Computed properties of Na2Al2PoTe3 (Fmm2)

Na2Al2PoTe3 was derived from NaAlPo2 (I4/mcm; itself a constructed crystal) by replacing 75% of the Po by Te in an ordered pattern.

Our DFT code relaxed the cell in r2SCAN, with our DFT code's soft PAW datasets, plane waves to 600 eV, Gaussian smearing of 0.02 eV. That geometry also served for the hybrid HSE06 (VASP). A copy was also relaxed with PBEsol (our DFT code).

Computing times, on virtual CPUs of a shared Intel Xeon server
Method | k-points | One run
r2SCAN (our DFT code) | 4×4×4 | 1.7 min on 1 CPU
PBEsol (our DFT code) | 4×4×4 | 85 s on 1 CPU
HSE06 (VASP) | 3×3×3 | not given
M06-HF (VASP) | 3×3×3 | not given
One run is the wall time to compute the 8-atom cell from scratch, at fixed geometry with those k-points, plus any analysis of its bands, orbitals and charges, which differs between methods.

Spin-orbit coupling is left out of the properties listed below, though the crystal holds Te. Spin-orbit coupling splits the 6p bands of Po by 2 eV or more, so the gaps, masses and densities of states of a method without it are rough.

The crystal is orthorhombic (Fmm2). Its primitive cell in extended XYZ format, in Å:
8
Lattice="-4.1646 4.1646 3.4513 4.1646 -4.1646 3.4513 4.1823 4.1823 -3.4513" pbc="T T T"
Na 4.173 4.173 -1.726
Na 4.173 4.173 1.726
Al 0.025 4.189 1.741
Al 4.189 0.025 1.71
Te 1.439 5.604 0
Te 2.76 1.451 0
Te 1.451 2.76 3.451
Po 2.7 -1.465 3.451

Property | r2SCAN | HSE06 | PBEsol
Band gap (eV) | 1.65 | 1.89 | 1.10
Formation energy (eV/atom) | −0.768 | n/a | −0.598
Volume per atom (Å³) | 30.06 | n/a | 28.54
Mean static permittivity | 17.8 | n/a | n/a
Bulk modulus (GPa) | n/a | n/a | 25

In r2SCAN the gap is nearly direct; the valence edge is mainly Te p and Po p; the conduction edge is mainly Al s and Te p. M06-HF typically makes a semiconductor's gap 4.5 eV too wide. The hybrid M06-HF in the program VASP disagrees on the band gap, giving 6.58 eV.

At 0 K, r2SCAN finds no imaginary vibration at the zone centre.